Relaxed point defects in CuGe2N3 (Cmc21)

Each is one defect in a periodic cell, named by the atoms that it adds and removes. Nearby atoms may have rearranged, and its site needn't be the most stable one. Unless it was free, the lattice is the bulk crystal's, which may come from another functional.

Cu in place of one N atom (Cu13Ge24N35, charge -2), loosely relaxed in r2SCAN:
72
Lattice="-9.5057 0 0 -4.7529 8.2338 0 0 0 -10.313" pbc="T T T"
Cu -9.527 2.069 -10.273
Cu -4.909 4.584 -10.264
Cu -9.489 7.357 -10.278
N -6.387 1.796 -8.473
N -2.944 1.951 -8.471
N -11.263 4.713 -8.502
N -6.582 7.378 -8.459
N -9.49 1.545 -8.354
N -12.576 7.364 -8.442
N -4.746 4.361 -8.283
N -9.614 7.461 -8.272
Cu -8.269 4.417 -8.239
Ge -1.585 0.842 -7.778
Ge -7.859 0.886 -7.795
Ge -3.154 3.688 -7.774
Ge -11.046 6.451 -7.818
Ge -6.345 3.621 -7.708
Cu -4.83 6.292 -7.717
Ge -8.132 6.47 -7.714
Cu -4.658 1.071 -7.616
Cu -9.595 2.967 -7.142
N -7.699 0.836 -5.896
N -1.706 0.856 -5.88
N -2.932 3.588 -5.892
N -11.243 6.341 -5.916
N -7.746 6.471 -5.761
N -6.325 3.556 -5.731
N -4.724 6.621 -5.723
N -4.691 1.076 -5.638
N -9.458 3.864 -5.551
Ge -7.807 4.65 -5.303
Ge -3.137 1.86 -5.168
Ge -11.063 4.644 -5.168
Cu -4.69 4.69 -5.155
Ge -12.663 7.34 -5.178
Ge -6.266 1.819 -5.129
Cu -9.536 7.358 -5.134
Ge -6.272 7.371 -5.13
Cu -9.466 1.787 -5.043
N -7.695 4.692 -3.382
N -6.482 1.876 -3.272
N -2.944 1.942 -3.291
N -11.281 4.699 -3.313
N -12.49 7.405 -3.295
N -6.466 7.437 -3.262
N -4.727 4.411 -3.15
N -9.481 1.623 -3.096
N -9.508 7.159 -3.14
Cu -9.413 3.618 -2.794
Ge -7.913 0.894 -2.559
Cu -4.691 0.858 -2.557
Ge -6.304 3.654 -2.648
Ge -3.18 3.671 -2.583
Ge -11.056 6.411 -2.577
Ge -7.925 6.4 -2.644
Ge -1.546 0.917 -2.539
Cu -4.723 6.344 -2.542
N -9.6 3.845 -0.86
N -6.532 3.547 -0.815
N -7.799 6.311 -0.799
N -7.751 0.816 -0.697
N -1.753 0.82 -0.682
N -3.033 3.586 -0.715
N -11.3 6.32 -0.716
N -4.74 1.085 -0.577
N -4.798 6.562 -0.539
Ge -8.05 4.514 -0.054
Ge -11.057 4.566 -0.053
Ge -3.196 1.842 -0.026
Ge -6.303 1.853 -0.026
Ge -12.741 7.309 -0.006
Ge -6.399 7.274 -0.018

Cu in place of one N atom (Cu13Ge24N35, charge -4), loosely relaxed in r2SCAN:
72
Lattice="-9.5057 0 0 -4.7529 8.2338 0 0 0 -10.313" pbc="T T T"
Cu -9.562 1.995 -10.283
Cu -4.876 4.634 -10.244
Cu -9.356 7.329 -10.188
Ge -8.016 4.559 -9.971
N -6.119 7.64 -8.655
N -6.385 1.779 -8.455
N -2.947 1.955 -8.494
N -11.396 4.736 -8.519
N -12.53 7.453 -8.512
Cu -6.289 5.783 -8.4
N -9.451 1.855 -8.247
N -4.858 4.29 -8.247
N -9.583 7.28 -8.218
Ge -7.917 0.96 -7.807
Ge -1.492 0.96 -7.821
Ge -6.689 3.652 -7.792
Ge -3.249 3.677 -7.789
Ge -11.103 6.438 -7.791
Cu -4.616 0.944 -7.703
Ge -8.402 5.855 -7.745
Cu -9.292 3.699 -7.614
Cu -4.372 6.499 -7.486
N -7.733 0.801 -5.909
N -1.758 0.789 -5.931
N -2.965 3.544 -5.915
N -11.294 6.288 -5.887
N -6.477 3.523 -5.776
N -4.742 1.04 -5.682
N -7.905 6.286 -5.704
N -4.785 6.531 -5.602
N -9.517 3.714 -5.519
Cu -9.553 1.717 -5.172
Ge -6.306 1.806 -5.16
Ge -3.181 1.818 -5.221
Ge -11.067 4.562 -5.173
Cu -4.816 4.558 -5.214
Ge -12.709 7.321 -5.168
Ge -6.427 7.267 -5.225
Ge -7.928 4.53 -5.116
Cu -9.591 7.315 -5.138
N -6.492 1.872 -3.289
N -2.98 1.938 -3.343
N -11.313 4.688 -3.312
N -12.492 7.414 -3.298
N -6.522 7.43 -3.338
N -9.478 1.651 -3.169
N -4.767 4.378 -3.184
N -7.728 4.645 -3.245
N -9.521 7.151 -3.126
Ge -1.552 0.928 -2.652
Ge -7.931 0.908 -2.58
Cu -4.725 0.864 -2.552
Cu -9.427 3.581 -2.559
Ge -6.308 3.624 -2.558
Ge -3.21 3.664 -2.609
Cu -4.746 6.332 -2.647
Ge -11.067 6.398 -2.585
Ge -7.939 6.396 -2.587
N -1.704 0.908 -0.793
N -7.763 6.377 -0.764
N -7.741 0.823 -0.721
N -6.486 3.526 -0.74
N -3.039 3.587 -0.742
N -9.527 3.887 -0.651
N -11.291 6.32 -0.728
N -4.754 6.558 -0.675
N -4.718 1.044 -0.559
Ge -3.174 1.841 -0.052
Ge -12.738 7.314 -0.059
Ge -6.313 7.37 -0.117
Ge -6.282 1.836 -0.007
Ge -11.074 4.578 -0.04

Cu in place of one N atom (Cu13Ge24N35, charge +1, atomic moments summing to 0.8 μB), loosely relaxed in r2SCAN:
72
Lattice="-9.5057 0 0 -4.7529 8.2338 0 0 0 -10.313" pbc="T T T"
Ge -3.212 1.808 -10.311
Ge -11.105 4.573 -10.297
Ge -7.906 4.568 -10.289
Cu -4.772 4.635 -10.261
Ge -12.689 7.308 -10.298
Ge -6.327 7.299 -10.305
Cu -9.52 7.369 -10.271
Cu -9.498 2.187 -8.752
N -6.332 1.904 -8.426
N -3.132 1.907 -8.427
N -11.26 4.648 -8.416
N -7.728 4.652 -8.417
N -12.491 7.426 -8.427
N -6.533 7.403 -8.442
N -4.746 4.49 -8.256
N -9.508 7.139 -8.277
Ge -1.591 0.938 -7.754
Cu -4.733 0.844 -7.702
Ge -7.89 0.977 -7.748
Ge -6.269 3.661 -7.729
Ge -3.224 3.654 -7.727
Ge -11.077 6.416 -7.713
Ge -7.936 6.41 -7.714
Cu -4.755 6.451 -7.697
Cu -9.515 4.123 -7.5
N -7.733 0.803 -5.853
N -1.776 0.791 -5.855
N -6.501 3.551 -5.857
N -3 3.552 -5.857
N -11.259 6.292 -5.841
N -7.753 6.295 -5.841
N -4.75 1.059 -5.7
N -4.749 6.553 -5.695
N -9.5 3.818 -5.61
Cu -9.522 1.851 -5.256
Ge -6.308 1.815 -5.159
Ge -3.194 1.811 -5.163
Ge -12.695 7.301 -5.163
Ge -6.316 7.297 -5.16
Ge -11.096 4.561 -5.122
Ge -7.91 4.561 -5.123
Cu -4.771 4.625 -5.105
Cu -9.517 7.367 -5.114
N -6.498 1.9 -3.289
N -3 1.901 -3.289
N -12.503 7.363 -3.283
N -6.502 7.355 -3.282
N -9.507 1.612 -3.162
N -11.243 4.622 -3.245
N -7.76 4.625 -3.243
N -4.751 4.389 -3.115
N -9.506 7.117 -3.123
Cu -4.74 0.824 -2.569
Ge -7.912 0.867 -2.624
Ge -1.589 0.862 -2.624
Ge -6.304 3.63 -2.57
Ge -3.195 3.628 -2.57
Ge -11.065 6.375 -2.573
Ge -7.945 6.374 -2.572
Cu -9.49 3.549 -2.504
Cu -4.734 6.315 -2.521
N -7.726 0.8 -0.729
N -1.782 0.788 -0.73
Cu -9.517 1.853 -0.67
N -6.502 3.547 -0.694
N -3.001 3.547 -0.696
N -11.251 6.294 -0.691
N -7.762 6.29 -0.695
N -4.746 1.055 -0.587
N -4.749 6.575 -0.531
N -9.504 3.775 -0.391
Ge -6.285 1.81 0

Cu in place of one N atom (Cu13Ge24N35, charge -1, atomic moments summing to 0.8 μB), loosely relaxed in r2SCAN:
72
Lattice="-9.5057 0 0 -4.7529 8.2338 0 0 0 -10.313" pbc="T T T"
Cu -9.537 2.065 -10.28
Cu -4.891 4.599 -10.282
Cu -9.489 7.352 -10.276
N -6.409 1.861 -8.45
N -2.968 1.941 -8.462
N -11.243 4.699 -8.5
N -12.531 7.384 -8.45
N -6.551 7.373 -8.456
N -9.493 1.551 -8.353
Cu -8.322 4.394 -8.269
N -4.735 4.39 -8.291
N -9.549 7.372 -8.265
Ge -1.59 0.846 -7.779
Ge -7.87 0.89 -7.778
Ge -3.15 3.688 -7.776
Ge -11.042 6.431 -7.805
Cu -4.74 1.002 -7.688
Ge -6.329 3.687 -7.693
Cu -4.786 6.317 -7.713
Ge -8.03 6.442 -7.67
Cu -9.618 2.963 -7.134
N -7.707 0.84 -5.889
N -1.718 0.849 -5.884
N -2.934 3.583 -5.897
N -11.237 6.344 -5.911
N -6.36 3.563 -5.752
N -7.737 6.452 -5.752
N -4.697 1.092 -5.69
N -4.717 6.617 -5.721
N -9.457 3.882 -5.567
Ge -3.144 1.856 -5.167
Ge -11.072 4.644 -5.165
Ge -7.819 4.646 -5.231
Cu -4.701 4.682 -5.153
Ge -12.66 7.341 -5.171
Ge -6.268 1.819 -5.135
Cu -9.533 7.383 -5.13
Ge -6.26 7.371 -5.123
Cu -9.482 1.784 -5.045
N -6.481 1.883 -3.279
N -2.956 1.935 -3.291
N -11.282 4.697 -3.315
N -7.7 4.689 -3.346
N -12.486 7.407 -3.291
N -6.465 7.433 -3.262
N -4.727 4.416 -3.157
N -9.483 1.614 -3.103
N -9.505 7.158 -3.143
Cu -9.437 3.6 -2.807
Ge -7.911 0.897 -2.561
Cu -4.699 0.858 -2.552
Ge -6.292 3.652 -2.639
Ge -3.181 3.668 -2.588
Ge -11.053 6.41 -2.577
Ge -7.924 6.412 -2.632
Ge -1.55 0.916 -2.54
Cu -4.714 6.344 -2.538
N -9.612 3.835 -0.878
N -6.529 3.556 -0.808
N -7.796 6.313 -0.79
N -7.754 0.83 -0.694
N -1.758 0.822 -0.68
N -3.045 3.585 -0.716
N -11.289 6.322 -0.714
N -4.752 1.078 -0.561
N -4.786 6.57 -0.537
Ge -8.063 4.508 -0.087
Ge -11.062 4.562 -0.063
Ge -3.202 1.842 -0.025
Ge -6.309 1.865 -0.028
Ge -12.727 7.318 -0.014
Ge -6.388 7.276 -0.023

Cu in place of one Ge atom (Cu13Ge23N36, charge -3), loosely relaxed in r2SCAN:
72
Lattice="-9.5057 0 0 -4.7529 8.2338 0 0 0 -10.313" pbc="T T T"
Cu -4.883 4.644 -10.268
Cu -9.5 7.311 -10.271
Cu -9.445 1.958 -10.242
Cu -8.069 4.574 -10.177
N -2.984 1.922 -8.459
N -11.259 4.66 -8.466
N -6.505 7.394 -8.459
N -6.475 1.92 -8.449
N -12.487 7.412 -8.448
N -9.495 1.645 -8.266
N -4.748 4.41 -8.262
N -7.781 4.636 -8.246
N -9.49 7.172 -8.243
Ge -7.908 0.921 -7.756
Ge -1.56 0.893 -7.767
Cu -9.489 3.599 -7.765
Ge -3.178 3.659 -7.762
Ge -11.048 6.39 -7.767
Cu -4.733 0.889 -7.712
Ge -6.334 3.678 -7.734
Ge -7.927 6.362 -7.737
Cu -4.737 6.365 -7.718
N -7.729 0.829 -5.874
N -1.75 0.833 -5.882
N -2.984 3.572 -5.882
N -11.266 6.314 -5.882
N -6.48 3.561 -5.833
N -7.751 6.355 -5.832
N -4.735 1.094 -5.702
N -9.494 3.853 -5.7
N -4.743 6.599 -5.713
Ge -3.175 1.842 -5.164
Cu -9.51 1.903 -5.162
Ge -11.065 4.585 -5.163
Ge -7.916 4.595 -5.162
Ge -12.683 7.327 -5.162
Ge -6.303 1.838 -5.146
Cu -4.756 4.644 -5.145
Ge -6.313 7.339 -5.148
Cu -9.519 7.378 -5.129
N -6.5 1.901 -3.288
N -2.99 1.927 -3.289
N -11.304 4.671 -3.308
N -7.739 4.671 -3.295
N -12.495 7.407 -3.286
N -6.508 7.419 -3.291
N -9.5 1.623 -3.176
N -4.775 4.405 -3.167
N -9.512 7.137 -3.148
Ge -7.937 0.913 -2.577
Ge -1.554 0.916 -2.569
Cu -9.441 3.57 -2.576
Ge -3.224 3.668 -2.578
Ge -11.06 6.388 -2.577
Cu -4.742 0.843 -2.519
Ge -6.324 3.654 -2.535
Cu -4.747 6.342 -2.542
Ge -7.943 6.395 -2.536
N -7.742 0.822 -0.711
N -1.729 0.857 -0.706
N -6.432 3.558 -0.729
N -3.099 3.582 -0.71
N -9.601 3.744 -0.674
N -11.291 6.295 -0.713
N -7.805 6.395 -0.729
N -4.75 1.025 -0.508
N -4.766 6.588 -0.54
Ge -11.052 4.519 -0.057
Ge -3.196 1.829 -0.035
Ge -6.303 1.886 -0.039
Ge -12.703 7.319 -0.015
Ge -6.382 7.297 -0.048

Cu in place of one Ge atom (Cu13Ge23N36, charge -2, atomic moments summing to 0.9 μB), loosely relaxed in r2SCAN:
72
Lattice="-9.5057 0 0 -4.7529 8.2338 0 0 0 -10.313" pbc="T T T"
Cu -9.515 2 -10.26
Cu -4.873 4.623 -10.295
Cu -9.485 7.278 -10.266
Cu -7.968 4.555 -10.227
N -6.488 1.917 -8.45
N -2.987 1.922 -8.452
N -11.265 4.661 -8.459
N -6.513 7.395 -8.454
N -12.497 7.407 -8.446
N -9.501 1.636 -8.278
N -4.761 4.404 -8.276
N -7.791 4.639 -8.266
N -9.5 7.165 -8.253
Ge -7.919 0.916 -7.755
Ge -1.564 0.893 -7.759
Cu -9.491 3.601 -7.773
Ge -3.193 3.658 -7.758
Ge -11.059 6.395 -7.76
Cu -4.739 0.875 -7.706
Ge -6.344 3.671 -7.735
Cu -4.744 6.346 -7.707
Ge -7.937 6.367 -7.733
N -7.737 0.828 -5.875
N -1.75 0.834 -5.875
N -2.99 3.573 -5.879
N -11.266 6.312 -5.877
N -6.484 3.562 -5.838
N -7.754 6.346 -5.835
N -4.738 1.091 -5.703
N -9.495 3.843 -5.704
N -4.748 6.598 -5.709
Ge -6.307 1.834 -5.154
Ge -3.18 1.841 -5.163
Ge -11.065 4.581 -5.166
Ge -7.922 4.589 -5.163
Ge -12.687 7.326 -5.165
Ge -6.319 7.335 -5.152
Cu -9.515 1.903 -5.137
Cu -4.76 4.647 -5.149
Cu -9.523 7.379 -5.131
N -6.498 1.9 -3.293
N -2.988 1.928 -3.285
N -11.283 4.667 -3.299
N -7.734 4.67 -3.293
N -12.5 7.41 -3.288
N -6.503 7.422 -3.293
N -4.765 4.409 -3.165
N -9.5 1.65 -3.146
N -9.509 7.141 -3.148
Ge -7.934 0.914 -2.577
Ge -1.555 0.915 -2.571
Cu -9.456 3.6 -2.556
Ge -6.314 3.648 -2.557
Ge -3.214 3.668 -2.585
Ge -11.06 6.397 -2.582
Ge -7.937 6.402 -2.551
Cu -4.737 0.838 -2.514
Cu -4.745 6.342 -2.535
N -7.745 0.823 -0.708
N -1.721 0.865 -0.698
N -6.427 3.531 -0.743
N -3.069 3.583 -0.711
N -11.289 6.304 -0.716
N -7.795 6.412 -0.741
N -9.559 3.796 -0.645
N -4.74 1.015 -0.507
N -4.767 6.583 -0.533
Ge -3.196 1.828 -0.023
Ge -6.297 1.859 -0.033
Ge -11.064 4.545 -0.038
Ge -12.706 7.321 -0.012
Ge -6.374 7.307 -0.037

Ge in place of one N atom (Cu12Ge25N35, charge +1), loosely relaxed in r2SCAN:
72
Lattice="-9.5057 0 0 -4.7529 8.2338 0 0 0 -10.313" pbc="T T T"
Ge -6.29 1.825 -10.306
Ge -3.213 1.822 -10.31
Cu -4.769 4.64 -10.27
Ge -12.694 7.329 -10.303
Ge -6.318 7.325 -10.305
Cu -9.52 7.402 -10.288
Ge -9.495 2.127 -8.526
N -11.303 4.658 -8.459
N -6.334 1.883 -8.428
N -3.157 1.889 -8.432
N -7.721 4.657 -8.449
N -12.461 7.362 -8.433
N -6.53 7.354 -8.436
N -4.76 4.459 -8.263
N -9.502 7.1 -8.305
Ge -7.793 0.849 -7.711
Ge -1.698 0.852 -7.72
Ge -6.287 3.635 -7.745
Ge -3.228 3.637 -7.747
Ge -11.058 6.37 -7.72
Ge -7.94 6.371 -7.722
Cu -4.728 6.391 -7.683
Cu -4.727 0.751 -7.649
Cu -9.535 4.094 -7.504
N -6.511 3.542 -5.867
N -2.997 3.546 -5.869
N -7.712 0.786 -5.821
N -1.793 0.784 -5.828
N -11.261 6.291 -5.844
N -7.749 6.293 -5.847
N -4.749 1.057 -5.673
N -4.749 6.554 -5.682
N -9.501 3.849 -5.596
Cu -9.509 1.874 -5.356
Ge -6.301 1.821 -5.137
Ge -3.2 1.82 -5.141
Ge -11.11 4.568 -5.123
Ge -7.9 4.569 -5.121
Cu -4.771 4.604 -5.117
Ge -12.693 7.288 -5.136
Cu -9.518 7.346 -5.121
Ge -6.317 7.289 -5.141
N -6.499 1.906 -3.273
N -2.999 1.909 -3.274
N -11.26 4.63 -3.254
N -7.746 4.636 -3.252
N -12.503 7.37 -3.263
N -6.502 7.363 -3.269
N -9.507 1.595 -3.229
N -4.755 4.398 -3.121
N -9.505 7.113 -3.128
Cu -4.731 0.816 -2.568
Ge -7.924 0.879 -2.613
Ge -1.578 0.875 -2.615
Cu -9.496 3.467 -2.569
Ge -6.304 3.639 -2.563
Ge -3.201 3.639 -2.566
Ge -11.063 6.379 -2.57
Ge -7.944 6.379 -2.568
Cu -4.736 6.322 -2.51
N -7.767 0.843 -0.716
N -1.747 0.831 -0.721
N -6.508 3.563 -0.691
N -3.004 3.564 -0.696
N -11.271 6.335 -0.701
N -7.744 6.334 -0.7
N -4.75 1.077 -0.597
N -9.507 3.991 -0.648
Cu -9.514 2.026 -0.502
N -4.749 6.586 -0.524
Ge -11.104 4.609 -0.01
Ge -7.916 4.606 -0.002

Ge in place of one N atom (Cu12Ge25N35, charge -1), loosely relaxed in r2SCAN:
72
Lattice="-9.5057 0 0 -4.7529 8.2338 0 0 0 -10.313" pbc="T T T"
Ge -6.301 1.826 -10.302
Ge -3.212 1.827 -10.309
Cu -4.771 4.644 -10.257
Ge -12.695 7.357 -10.287
Cu -9.518 7.395 -10.292
Ge -6.307 7.356 -10.283
Ge -9.493 2.104 -8.585
N -11.324 4.68 -8.478
N -7.709 4.678 -8.461
N -6.339 1.892 -8.429
N -3.153 1.9 -8.436
N -12.437 7.383 -8.421
N -6.538 7.377 -8.419
N -9.5 7.135 -8.301
N -4.762 4.473 -8.243
Ge -6.297 3.64 -7.751
Ge -3.219 3.643 -7.755
Ge -7.846 0.882 -7.703
Ge -1.643 0.898 -7.717
Ge -11.041 6.369 -7.726
Ge -7.948 6.376 -7.727
Cu -4.715 6.43 -7.7
Cu -4.73 0.799 -7.638
Cu -9.528 4.049 -7.509
N -6.51 3.545 -5.867
N -3.002 3.549 -5.872
N -11.258 6.282 -5.85
N -7.751 6.284 -5.853
N -7.697 0.775 -5.808
N -1.806 0.774 -5.816
N -4.749 1.05 -5.655
N -4.746 6.547 -5.687
N -9.503 3.823 -5.577
Cu -9.524 1.82 -5.227
Ge -6.305 1.82 -5.139
Ge -3.197 1.819 -5.146
Ge -11.095 4.56 -5.13
Ge -7.918 4.562 -5.125
Cu -4.768 4.598 -5.118
Ge -12.687 7.285 -5.144
Cu -9.519 7.325 -5.123
Ge -6.319 7.286 -5.149
N -6.498 1.906 -3.276
N -3 1.911 -3.28
N -11.274 4.635 -3.261
N -7.735 4.64 -3.254
N -6.505 7.349 -3.278
N -12.496 7.354 -3.273
N -9.505 1.558 -3.198
N -4.757 4.39 -3.117
N -9.503 7.107 -3.12
Cu -4.731 0.819 -2.568
Ge -7.916 0.863 -2.614
Ge -1.586 0.862 -2.618
Cu -9.49 3.456 -2.622
Ge -6.309 3.635 -2.558
Ge -3.198 3.637 -2.565
Ge -11.062 6.372 -2.559
Ge -7.94 6.374 -2.553
Cu -4.737 6.325 -2.504
N -7.703 0.816 -0.76
N -1.821 0.805 -0.768
N -6.507 3.57 -0.687
N -3.01 3.573 -0.696
N -9.507 4.03 -0.706
N -11.282 6.337 -0.694
N -7.725 6.337 -0.689
N -4.755 1.089 -0.59
Cu -9.535 1.975 -0.48
N -4.746 6.597 -0.513
Ge -11.082 4.602 -0.019
Ge -7.94 4.601 -0.009

Ge in place of one Cu atom (Cu11Ge25N36, charge +3), loosely relaxed in r2SCAN:
72
Lattice="-9.5057 0 0 -4.7529 8.2338 0 0 0 -10.313" pbc="T T T"
Ge -6.269 1.867 -10.301
Ge -3.236 1.865 -10.304
Ge -11.122 4.582 -10.301
Ge -7.883 4.581 -10.3
Cu -4.77 4.627 -10.29
Ge -12.687 7.26 -10.288
Ge -6.323 7.26 -10.291
Cu -9.528 7.354 -10.279
N -6.511 1.94 -8.45
N -9.509 1.615 -8.447
N -2.985 1.942 -8.45
N -11.242 4.652 -8.438
N -7.757 4.66 -8.436
N -12.5 7.396 -8.429
N -6.51 7.394 -8.435
N -4.751 4.419 -8.305
N -9.507 7.156 -8.295
Cu -4.726 0.842 -7.699
Ge -7.889 0.894 -7.741
Ge -1.612 0.89 -7.738
Cu -9.486 3.568 -7.673
Ge -6.302 3.678 -7.725
Ge -3.196 3.677 -7.724
Cu -4.732 6.339 -7.676
Ge -11.049 6.394 -7.722
Ge -7.959 6.397 -7.722
N -7.777 0.84 -5.881
N -1.726 0.836 -5.877
N -6.498 3.576 -5.861
N -3.003 3.579 -5.862
N -11.251 6.317 -5.855
N -7.759 6.32 -5.856
N -4.748 1.082 -5.72
N -9.5 3.817 -5.709
N -4.749 6.566 -5.701
Ge -6.309 1.837 -5.18
Ge -3.193 1.838 -5.18
Ge -11.065 4.575 -5.168
Ge -7.941 4.575 -5.169
Ge -12.697 7.317 -5.173
Ge -6.313 7.315 -5.172
Cu -9.519 1.888 -5.136
Cu -4.768 4.633 -5.13
Cu -9.523 7.385 -5.133
N -6.493 1.917 -3.296
N -3.001 1.921 -3.295
N -11.237 4.657 -3.286
N -7.761 4.661 -3.285
N -12.513 7.413 -3.281
N -6.496 7.41 -3.284
N -9.505 1.724 -3.081
N -4.75 4.426 -3.135
N -9.507 7.174 -3.136
Ge -7.937 0.924 -2.649
Cu -4.725 0.858 -2.556
Ge -1.563 0.922 -2.648
Cu -9.486 3.691 -2.56
Ge -6.306 3.666 -2.614
Ge -3.189 3.667 -2.613
Cu -4.731 6.343 -2.552
Ge -11.06 6.404 -2.614
Ge -7.949 6.405 -2.616
N -7.879 0.903 -0.659
N -1.628 0.901 -0.656
N -6.501 3.566 -0.73
N -3 3.568 -0.73
N -11.235 6.308 -0.721
N -7.775 6.309 -0.723
N -4.751 1.057 -0.57
N -4.749 6.579 -0.562
N -9.501 3.679 -0.461
Ge -9.501 1.826 -0.018

Ge in place of one Cu atom (Cu11Ge25N36, charge +1), loosely relaxed in r2SCAN:
72
Lattice="-9.5057 0 0 -4.7529 8.2338 0 0 0 -10.313" pbc="T T T"
Ge -11.141 4.646 -10.303
Cu -4.784 4.671 -10.307
Cu -9.508 7.378 -10.294
N -6.534 1.918 -8.477
N -2.992 1.932 -8.453
N -12.508 7.4 -8.456
N -11.269 4.66 -8.438
N -7.755 4.666 -8.446
N -6.514 7.397 -8.449
N -9.53 1.646 -8.307
N -4.764 4.398 -8.316
N -9.513 7.145 -8.302
Ge -7.941 0.895 -7.755
Ge -6.318 3.651 -7.756
Cu -4.745 0.847 -7.721
Ge -1.594 0.895 -7.739
Cu -9.487 3.592 -7.712
Ge -3.206 3.661 -7.741
Cu -4.739 6.34 -7.717
Ge -11.068 6.401 -7.74
Ge -7.955 6.4 -7.737
N -7.765 0.817 -5.89
N -1.755 0.816 -5.871
N -6.513 3.561 -5.887
N -3.006 3.565 -5.875
N -11.257 6.301 -5.873
N -7.764 6.305 -5.87
N -4.753 1.077 -5.734
N -9.507 3.815 -5.718
N -4.759 6.556 -5.728
Ge -6.319 1.824 -5.195
Ge -3.198 1.825 -5.178
Ge -11.072 4.563 -5.17
Ge -7.947 4.563 -5.171
Ge -12.701 7.299 -5.194
Ge -6.321 7.304 -5.181
Cu -9.52 1.882 -5.129
Cu -4.78 4.619 -5.137
Cu -9.523 7.378 -5.128
N -6.495 1.905 -3.326
N -2.998 1.912 -3.306
N -11.239 4.632 -3.292
N -7.768 4.641 -3.29
N -12.502 7.369 -3.328
N -6.508 7.38 -3.31
N -9.496 1.612 -3.122
N -4.757 4.397 -3.139
N -9.508 7.141 -3.133
Cu -4.732 0.848 -2.578
Ge -7.897 0.861 -2.639
Ge -1.584 0.88 -2.624
Ge -6.32 3.641 -2.611
Ge -3.189 3.649 -2.604
Cu -4.732 6.32 -2.559
Ge -11.065 6.381 -2.606
Ge -7.944 6.387 -2.608
Cu -9.501 3.489 -2.497
N -7.548 0.713 -0.812
N -1.833 0.808 -0.745
N -6.538 3.554 -0.729
N -2.991 3.573 -0.725
N -11.256 6.331 -0.727
N -7.733 6.339 -0.732
N -4.727 1.078 -0.577
N -4.748 6.623 -0.573
N -9.531 4.018 -0.544
Ge -9.461 1.992 -0.134
Ge -6.273 1.824 -0.028
Ge -3.213 1.849 -0.006
Ge -7.897 4.644 -0.001
Ge -12.673 7.314 -0.023
Ge -6.321 7.329 -0.007

Ge in place of one Cu atom (Cu11Ge25N36, charge +2, atomic moments summing to 0.8 μB), loosely relaxed in r2SCAN:
72
Lattice="-9.5057 0 0 -4.7529 8.2338 0 0 0 -10.313" pbc="T T T"
Ge -6.263 1.847 -10.31
Ge -3.232 1.855 -10.308
Ge -11.127 4.622 -10.296
Ge -7.886 4.618 -10.297
Cu -4.767 4.633 -10.289
Ge -12.679 7.29 -10.304
Cu -9.513 7.343 -10.276
Ge -6.321 7.296 -10.302
N -6.515 1.938 -8.453
N -9.511 1.639 -8.392
N -2.99 1.944 -8.447
N -11.255 4.662 -8.431
N -7.751 4.668 -8.431
N -12.5 7.403 -8.433
N -6.512 7.4 -8.437
N -4.755 4.418 -8.298
N -9.508 7.156 -8.287
Ge -7.909 0.901 -7.745
Cu -4.732 0.853 -7.705
Ge -1.599 0.9 -7.745
Cu -9.493 3.598 -7.689
Ge -6.305 3.671 -7.728
Ge -3.199 3.674 -7.725
Ge -11.057 6.402 -7.721
Ge -7.954 6.404 -7.721
Cu -4.739 6.354 -7.698
N -7.77 0.832 -5.881
N -1.734 0.83 -5.878
N -6.503 3.572 -5.862
N -3 3.575 -5.861
N -11.252 6.313 -5.855
N -7.758 6.315 -5.856
N -4.748 1.081 -5.719
N -9.5 3.82 -5.709
N -4.75 6.563 -5.71
Ge -6.311 1.832 -5.179
Ge -3.191 1.834 -5.175
Ge -11.066 4.572 -5.162
Ge -7.941 4.572 -5.162
Ge -12.698 7.312 -5.175
Ge -6.313 7.313 -5.173
Cu -9.515 1.884 -5.128
Cu -4.768 4.625 -5.124
Cu -9.518 7.382 -5.126
N -6.493 1.912 -3.301
N -3 1.918 -3.296
N -11.234 4.646 -3.28
N -7.765 4.652 -3.278
N -12.507 7.396 -3.294
N -6.498 7.398 -3.293
N -9.501 1.672 -3.092
N -4.752 4.415 -3.127
N -9.504 7.161 -3.13
Ge -7.92 0.898 -2.631
Cu -4.734 0.859 -2.558
Ge -1.573 0.903 -2.627
Ge -6.311 3.655 -2.602
Ge -3.187 3.659 -2.601
Ge -11.06 6.397 -2.608
Ge -7.943 6.399 -2.608
Cu -9.495 3.618 -2.538
Cu -4.735 6.345 -2.547
N -7.725 0.826 -0.707
N -1.76 0.845 -0.698
N -6.516 3.562 -0.717
N -2.993 3.573 -0.719
N -11.242 6.327 -0.721
N -7.754 6.325 -0.723
N -4.743 1.051 -0.566
N -4.746 6.594 -0.554
N -9.511 3.831 -0.477
Ge -9.498 1.877 -0.058
